Relaxed structures: Cmce LaOS(110) on Imma MgB7(001)

3 cells of LaOS(110) on 2 of MgB7(001), with [001] along [100]; the film is strained by +0.5% and −4.0% in the plane and +1.7% along its normal. The learned potential PET-MAD placed the film on the substrate, for up to three pairs of terminations. DFT then relaxed up to 6 Å on each side of the interface, with the rest of the substrate held and the rest of the film rigid, and the same atoms of each slab alone.

The interface (224 B, 42 La, 32 Mg, 42 O and 42 S atoms), relaxed in r2SCAN+rVV10:
382
Lattice="5.9545 0 0 0 20.832 0 0 0 50.4" pbc="T T F"
Mg 4.224 2.604 7.225
Mg 4.224 13.02 7.225
B 2.976 0.795 7.828
B 2.973 4.412 7.826
B 2.976 11.211 7.828
B 2.973 14.828 7.826
B 2.128 5.84 7.995
B 3.811 5.856 7.994
B 2.132 9.782 7.993
B 3.813 9.765 7.994
B 2.128 16.256 7.995
B 3.811 16.272 7.994
B 2.132 20.198 7.993
B 3.813 20.181 7.994
Mg 0.066 7.788 8.085
Mg 0.066 18.203 8.085
B 0.018 1.772 8.457
B 0.018 3.437 8.457
B 0.018 12.188 8.457
B 0.018 13.853 8.457
B 1.458 0.854 8.739
B 1.456 4.353 8.742
B 1.458 11.27 8.739
B 1.456 14.769 8.742
B 4.506 0.82 8.759
B 4.503 4.387 8.762
B 4.506 11.236 8.759
B 4.503 14.803 8.762
B 2.967 6.96 9.067
B 2.97 8.664 9.066
B 2.967 17.376 9.067
B 2.97 19.079 9.066
B 2.972 1.749 9.353
B 2.972 3.457 9.352
B 2.972 12.165 9.353
B 2.972 13.873 9.352
B 1.463 6.008 9.578
B 4.486 6.025 9.579
B 1.463 9.613 9.575
B 4.486 9.598 9.579
B 1.463 16.424 9.578
B 4.486 16.441 9.579
B 1.463 20.029 9.575
B 4.486 20.014 9.579
B 5.952 8.891 10.145
B 5.952 19.307 10.145
B 5.952 6.729 10.15
B 5.952 17.145 10.15
B 2.047 0.68 10.482
B 3.905 0.677 10.487
B 2.049 4.525 10.483
B 3.904 4.53 10.488
B 2.047 11.096 10.482
B 3.905 11.093 10.487
B 2.049 14.941 10.483
B 3.904 14.946 10.488
Mg 0.053 2.602 10.602
B 2.976 6.04 10.628
B 2.977 9.583 10.628
Mg 0.053 13.018 10.602
B 2.976 16.456 10.628
B 2.977 19.998 10.628
Mg 1.499 7.813 11.231
Mg 4.457 7.813 11.238
Mg 1.499 18.229 11.231
Mg 4.457 18.229 11.238
B 0.001 6.072 11.82
B 0 9.551 11.816
B 0.001 16.488 11.82
B 0 19.967 11.816
B 0.939 0.661 11.919
B 5.013 0.662 11.916
B 0.94 4.546 11.918
B 5.014 4.545 11.916
B 0.939 11.077 11.919
B 5.013 11.078 11.916
B 0.94 14.962 11.918
B 5.014 14.961 11.916
Mg 2.977 2.604 12.143
Mg 2.977 13.02 12.143
B 2.977 6.684 12.306
B 2.977 8.94 12.306
B 2.977 17.1 12.306
B 2.977 19.356 12.306
B 1.471 6.022 12.878
B 4.483 6.022 12.878
B 1.471 9.601 12.878
B 4.483 9.601 12.878
B 1.471 16.438 12.878
B 4.484 16.438 12.878
B 1.471 20.017 12.878
B 4.484 20.017 12.878
B 0 1.733 13.042
B 0 3.475 13.042
B 0 12.149 13.042
B 0 13.891 13.042
B 0 6.941 13.438
B 0 8.683 13.438
B 0 17.357 13.438
B 0 19.099 13.438
B 1.471 0.815 13.601
B 4.483 0.815 13.601
B 1.471 4.394 13.601
B 4.484 4.394 13.601
B 1.471 11.23 13.601
B 4.483 11.23 13.601
B 1.471 14.809 13.601
B 4.484 14.809 13.601
B 2.977 1.476 14.173
B 2.977 3.732 14.173
B 2.977 11.892 14.173
B 2.977 14.148 14.173
Mg 2.977 7.812 14.336
Mg 2.977 18.228 14.336
B 0.927 5.874 14.562
B 5.027 5.874 14.562
B 0.927 9.75 14.562
B 5.027 9.75 14.562
B 0.927 16.29 14.562
B 5.027 16.29 14.562
B 0.927 20.166 14.562
B 5.027 20.166 14.562
B 0 0.861 14.667
B 0 4.347 14.667
B 0 11.277 14.667
B 0 14.763 14.667
Mg 1.489 2.604 15.263
Mg 4.466 2.604 15.263
Mg 1.489 13.02 15.263
Mg 4.466 13.02 15.263
B 2.977 0.861 15.859
B 2.977 4.347 15.859
B 2.977 11.277 15.859
B 2.977 14.763 15.859
B 2.05 5.874 15.964
B 3.904 5.874 15.964
B 2.05 9.75 15.964
B 3.904 9.75 15.964
B 2.05 16.29 15.964
B 3.904 16.29 15.964
B 2.05 20.166 15.964
B 3.904 20.166 15.964
Mg 0 7.812 16.189
Mg 0 18.228 16.189
B 0 1.476 16.352
B 0 3.732 16.352
B 0 11.892 16.352
B 0 14.148 16.352
B 1.506 0.815 16.924
B 4.448 0.815 16.924
B 1.506 4.394 16.924
B 4.448 4.394 16.924
B 1.506 11.23 16.924
B 4.448 11.23 16.924
B 1.506 14.809 16.924
B 4.448 14.809 16.924
B 2.977 6.941 17.088
B 2.977 8.683 17.088
B 2.977 17.357 17.088
B 2.977 19.099 17.088
B 2.977 1.733 17.484
B 2.977 3.475 17.484
B 2.977 12.149 17.484
B 2.977 13.891 17.484
B 1.506 6.022 17.647
B 4.448 6.022 17.647
B 1.506 9.601 17.647
B 4.448 9.601 17.647
B 1.506 16.438 17.647
B 4.448 16.438 17.647
B 1.506 20.017 17.647
B 4.448 20.017 17.647
B 0 6.684 18.22
B 0 8.94 18.22
B 0 17.1 18.22
B 0 19.356 18.22
Mg 5.869 2.613 18.408
Mg 0.264 13.019 18.405
B 2.039 0.657 18.596
B 3.902 0.66 18.608
B 2.045 4.549 18.599
B 3.913 4.548 18.611
B 2.046 11.059 18.607
B 3.912 11.055 18.596
B 2.044 14.985 18.612
B 3.907 14.986 18.595
B 2.977 6.07 18.717
B 2.977 9.54 18.707
B 2.971 16.504 18.712
B 2.969 19.968 18.714
Mg 1.486 7.794 19.338
Mg 1.475 18.241 19.333
Mg 4.488 7.796 19.355
Mg 4.474 18.24 19.351
B 0.014 6.035 19.945
B 0.007 9.565 19.899
Mg 3.321 13.021 19.913
B 5.947 16.471 19.898
B 5.939 20.013 19.932
B 0.925 0.689 20.01
B 5.012 0.694 20.043
Mg 2.866 2.591 19.95
B 0.94 4.515 20.019
B 0.927 11.089 20.017
B 5.042 11.077 20.01
B 0.918 14.961 20.025
B 5.028 14.965 20.006
B 5.03 4.503 20.054
B 2.994 6.663 20.414
B 2.986 8.941 20.395
B 2.967 17.127 20.418
B 2.965 19.36 20.415
B 1.522 5.974 21.013
B 4.482 5.98 20.974
B 1.52 9.633 20.965
B 4.452 9.617 20.967
B 1.501 16.422 20.975
B 4.425 16.422 20.96
B 1.472 20.065 20.972
B 4.436 20.054 20.97
B 0.014 1.759 21.132
B 0.022 3.437 21.149
B 0.007 12.185 21.069
B 5.952 13.863 21.069
B 0.021 6.926 21.549
B 0.014 8.688 21.489
B 5.928 17.354 21.477
B 5.925 19.113 21.511
B 1.509 0.874 21.728
B 1.515 4.31 21.68
B 1.533 11.319 21.721
B 4.452 11.325 21.737
B 1.524 14.745 21.737
B 4.438 14.728 21.729
B 4.432 0.893 21.798
B 4.444 4.301 21.791
B 2.993 12.204 21.988
B 2.987 13.849 21.986
B 2.955 1.776 22.084
B 2.96 3.429 22.055
Mg 2.606 7.87 22.446
B 5.177 16.136 22.446
B 5.199 9.896 22.465
Mg 2.332 18.308 22.518
B 0.007 0.783 22.575
B 0.847 5.728 22.647
B 5.022 5.832 22.591
B 0.854 9.86 22.572
B 5.953 14.706 22.642
B 0.836 16.22 22.608
B 0.832 20.223 22.64
B 5.014 20.188 22.598
B 0.03 4.316 22.695
B 0.021 11.37 22.657
Mg 1.5 13.065 23.58
S 4.019 6.588 23.971
S 3.955 19.498 24.007
S 0.917 4.696 24.413
La 4.279 2.86 24.544
Mg 1.577 0.222 24.785
La 4.929 10.078 25.351
S 2.723 12.225 25.443
La 5.209 17.133 25.36
O 0.036 1.449 25.657
O 2.961 1.371 25.681
O 0.501 15.497 26.091
O 3.681 15.752 26.098
O 0.333 8.565 26.164
O 3.509 8.617 26.187
S 1.33 19.131 26.474
S 1.126 11.784 26.731
La 4.879 6.897 26.84
La 4.598 20.772 26.819
La 4.906 13.95 26.889
S 3.766 4.123 27.437
La 1.593 1.996 27.549
La 1.99 16.026 27.716
La 1.906 9.014 27.774
S 4.135 11.205 28.08
S 4.033 18.216 28.084
O 3.189 0.622 28.599
O 0.202 0.518 28.667
O 0.406 7.316 28.722
O 3.389 7.293 28.689
O 3.377 14.384 28.657
O 0.381 14.392 28.758
S 5.319 3.858 28.855
S 5.579 17.59 29.344
S 5.588 10.597 29.445
La 1.791 19.713 29.547
La 1.867 5.793 29.619
La 1.837 12.773 29.592
La 4.806 0.955 30.504
La 4.806 7.899 30.504
La 4.806 14.843 30.504
S 2.559 3.088 30.731
S 2.559 10.032 30.731
S 2.559 16.976 30.731
O 0.343 6.247 31.448
O 3.305 6.289 31.389
O 0.343 13.191 31.448
O 3.305 13.233 31.389
O 0.343 20.135 31.448
O 3.305 20.177 31.389
S 1.089 2.513 32.099
S 1.089 9.457 32.099
S 1.089 16.401 32.099
La 4.793 4.642 32.33
La 4.793 11.586 32.33
La 4.793 18.53 32.33
La 1.816 6.733 33.252
La 1.816 13.677 33.252
La 1.816 20.62 33.252
S 4.064 1.921 33.484
S 4.064 8.865 33.484
S 4.064 15.809 33.484
O 3.321 5.127 34.138
O 3.321 12.071 34.138
O 3.321 19.015 34.138
O 0.327 5.079 34.197
O 0.327 12.023 34.197
O 0.327 18.967 34.197
S 5.538 1.346 34.845
S 5.538 8.29 34.845
S 5.538 15.234 34.845
La 1.83 3.476 35.079
La 1.83 10.42 35.079
La 1.83 17.364 35.079
La 4.806 5.566 36.001
La 4.806 12.509 36.001
La 4.806 19.453 36.001
S 2.559 0.754 36.228
S 2.559 7.698 36.228
S 2.559 14.642 36.228
O 0.343 3.913 36.944
O 3.305 3.956 36.886
O 0.343 10.857 36.944
O 3.305 10.9 36.886
O 0.343 17.801 36.944
O 3.305 17.844 36.886
S 1.089 0.18 37.595
S 1.089 7.124 37.595
S 1.089 14.068 37.595
La 4.793 2.308 37.827
La 4.793 9.252 37.827
La 4.793 16.196 37.827
La 1.824 4.392 38.738
La 1.824 11.336 38.738
La 1.824 18.28 38.738
S 4.025 6.513 38.967
S 4.025 13.457 38.967
S 4.025 20.401 38.967
O 3.338 2.816 39.617
O 3.338 9.76 39.617
O 3.338 16.704 39.617
O 0.34 2.767 39.681
O 0.34 9.711 39.681
O 0.34 16.655 39.681
S 5.531 5.974 40.327
S 5.531 12.918 40.327
S 5.531 19.862 40.327
La 1.847 1.171 40.629
La 1.847 8.116 40.629
La 1.847 15.059 40.629
La 4.86 3.243 41.46
La 4.86 10.187 41.46
La 4.86 17.131 41.46
S 2.473 5.271 41.823
S 2.473 12.215 41.823
S 2.473 19.159 41.823
O 3.447 1.579 42.241
O 3.447 8.523 42.241
O 3.447 15.467 42.241
O 0.241 1.509 42.317
O 0.241 8.453 42.317
O 0.241 15.397 42.317
La 4.79 0.059 43.003
La 4.79 7.003 43.003
La 4.79 13.947 43.003
S 1.006 4.949 43.298
S 1.006 11.893 43.298
S 1.006 18.837 43.298

The strained slab of Cmce LaOS(110) alone (42 La, 42 O and 42 S atoms), relaxed in r2SCAN+rVV10:
126
Lattice="5.9545 0 0 0 20.832 0 0 0 32" pbc="T T F"
S 2.663 5.356 6.829
S 2.663 12.301 6.829
S 2.664 19.245 6.829
La 4.795 3.255 7.12
La 4.793 10.198 7.119
La 4.794 17.142 7.119
O 3.394 1.803 7.83
O 3.393 8.747 7.83
O 3.394 15.691 7.83
O 0.187 1.737 7.899
O 0.186 8.681 7.899
O 0.187 15.625 7.899
S 1.177 5.004 8.281
S 1.177 11.947 8.281
S 1.177 18.892 8.281
La 4.733 0.08 8.704
La 4.731 7.024 8.704
La 4.733 13.967 8.705
La 1.787 2.155 9.519
La 1.786 9.098 9.52
La 1.787 16.043 9.519
S 4.053 4.278 9.825
S 4.053 11.222 9.824
S 4.053 18.166 9.824
O 0.296 0.508 10.547
O 3.297 0.557 10.484
O 0.296 7.452 10.547
O 3.296 7.501 10.484
O 0.296 14.396 10.547
O 3.297 14.445 10.484
S 5.556 3.761 11.175
S 5.556 10.705 11.175
S 5.556 17.649 11.175
La 1.816 5.876 11.419
La 1.816 12.82 11.418
La 1.816 19.764 11.418
La 4.797 1.011 12.339
La 4.797 7.955 12.339
La 4.797 14.899 12.339
S 2.549 3.144 12.566
S 2.549 10.088 12.566
S 2.549 17.032 12.566
O 3.296 6.346 13.225
O 3.296 13.29 13.225
O 3.296 20.233 13.225
O 0.334 6.303 13.283
O 0.334 13.247 13.283
O 0.334 20.191 13.283
S 1.08 2.57 13.934
S 1.08 9.514 13.934
S 1.08 16.457 13.934
La 4.784 4.698 14.165
La 4.784 11.642 14.165
La 4.784 18.586 14.165
La 1.807 6.789 15.087
La 1.807 13.733 15.087
La 1.807 20.677 15.087
S 4.055 1.977 15.319
S 4.055 8.921 15.319
S 4.055 15.865 15.319
O 0.318 5.135 16.032
O 3.312 5.184 15.973
O 0.318 12.079 16.032
O 3.312 12.128 15.973
O 0.318 19.023 16.032
O 3.312 19.071 15.973
S 5.529 1.402 16.68
S 5.529 8.346 16.68
S 5.529 15.29 16.68
La 1.821 3.532 16.914
La 1.821 10.476 16.914
La 1.821 17.42 16.914
La 4.797 5.622 17.836
La 4.797 12.566 17.836
La 4.797 19.51 17.836
S 2.549 0.81 18.063
S 2.549 7.754 18.063
S 2.549 14.698 18.063
O 3.296 4.012 18.721
O 3.296 10.956 18.721
O 3.296 17.9 18.721
O 0.334 3.97 18.779
O 0.334 10.914 18.779
O 0.334 17.858 18.779
S 1.08 0.236 19.431
S 1.08 7.18 19.431
S 1.08 14.124 19.431
La 4.784 2.364 19.662
La 4.784 9.308 19.662
La 4.784 16.252 19.662
La 1.814 4.448 20.573
La 1.814 11.392 20.573
La 1.814 18.336 20.573
S 4.015 6.569 20.802
S 4.015 13.513 20.802
S 4.015 20.457 20.802
O 0.331 2.823 21.515
O 3.329 2.872 21.452
O 0.331 9.767 21.515
O 3.329 9.816 21.452
O 0.331 16.711 21.515
O 3.329 16.76 21.452
S 5.522 6.03 22.162
S 5.522 12.974 22.162
S 5.522 19.918 22.162
La 1.838 1.228 22.464
La 1.838 8.172 22.464
La 1.838 15.116 22.464
La 4.851 3.299 23.295
La 4.851 10.243 23.295
La 4.851 17.187 23.295
S 2.464 5.328 23.658
S 2.464 12.272 23.658
S 2.464 19.216 23.658
O 3.438 1.636 24.076
O 3.438 8.58 24.076
O 3.438 15.524 24.076
O 0.232 1.565 24.153
O 0.232 8.509 24.153
O 0.232 15.453 24.153
La 4.78 0.116 24.838
La 4.78 7.06 24.838
La 4.78 14.004 24.838
S 0.996 5.005 25.133
S 0.996 11.949 25.133
S 0.996 18.893 25.133
